Relaxed surfaces of Ir (Fm-3m)

Miller indices refer to the conventional cell with roughly a = 3.8 Å. A slab's termination, or an adsorbate's site, needn't be the most stable one. Unless it was free, the lattice is the bulk crystal's, which may come from another functional.

A (111) slab (Ir7), relaxed in r2SCAN:
7
Lattice="2.7183 0 0 -1.3592 2.3542 0 0 0 27.6371" pbc="T T F"
Ir 0 0 7.214
Ir 0 1.569 9.385
Ir 1.359 0.785 11.591
Ir 0 0 13.819
Ir 0 1.569 16.046
Ir 1.359 0.785 18.252
Ir 0 0 20.423

A (110) slab (Ir24), relaxed in r2SCAN:
24
Lattice="2.7183 0 0 0 7.6886 0 0 0 30.63" pbc="T T F"
Ir 0 0 7.343
Ir 1.359 1.89 8.569
Ir 1.359 5.799 8.569
Ir 0 3.844 9.8
Ir 0 0 9.941
Ir 1.359 1.924 11.255
Ir 1.359 5.765 11.255
Ir 0 0 12.605
Ir 0 3.844 12.575
Ir 1.359 1.916 13.953
Ir 1.359 5.773 13.953
Ir 0 0 15.344
Ir 0 3.844 15.286
Ir 1.359 1.929 16.677
Ir 1.359 5.76 16.677
Ir 0 3.844 18.025
Ir 0 0 18.055
Ir 1.359 1.92 19.375
Ir 1.359 5.768 19.375
Ir 0 3.844 20.689
Ir 0 0 20.83
Ir 1.359 1.954 22.061
Ir 1.359 5.734 22.061
Ir 0 3.844 23.288

A (331) slab (Ir18), relaxed in r2SCAN:
18
Lattice="2.7183 0 0 1.3592 5.9245 0 0 0 29.3131" pbc="T T F"
Ir 2.718 0.061 7.31
Ir 1.359 2.158 8.107
Ir 2.718 4.324 8.856
Ir 2.718 0.63 9.841
Ir 1.359 2.836 10.704
Ir 2.718 4.994 11.557
Ir 2.718 1.242 12.449
Ir 1.359 3.417 13.338
Ir 2.718 5.611 14.197
Ir 2.719 1.873 15.117
Ir 1.359 4.067 15.975
Ir 1.36 0.317 16.865
Ir 2.719 2.489 17.756
Ir 1.36 4.648 18.61
Ir 1.36 0.929 19.473
Ir 2.719 3.159 20.457
Ir 1.36 5.326 21.206
Ir 1.36 1.498 22.003

A (211) slab (Ir20), relaxed in r2SCAN:
20
Lattice="2.7183 0 0 0 6.6585 0 0 0 29.2296" pbc="T T F"
Ir 0 6.563 7.315
Ir 1.359 4.43 8.028
Ir 0 2.233 8.674
Ir 1.359 0.019 9.535
Ir 0 4.418 10.338
Ir 1.359 2.213 11.064
Ir 0 0.011 11.862
Ir 1.359 4.449 12.649
Ir 0 2.219 13.43
Ir 1.359 0 14.232
Ir 0 4.439 14.998
Ir 1.359 2.22 15.8
Ir 0 6.649 16.58
Ir 1.359 4.428 17.367
Ir 0 2.226 18.165
Ir 1.359 0.021 18.892
Ir 0 4.42 19.695
Ir 1.359 2.206 20.556
Ir 0 0.009 21.202
Ir 1.359 4.535 21.915
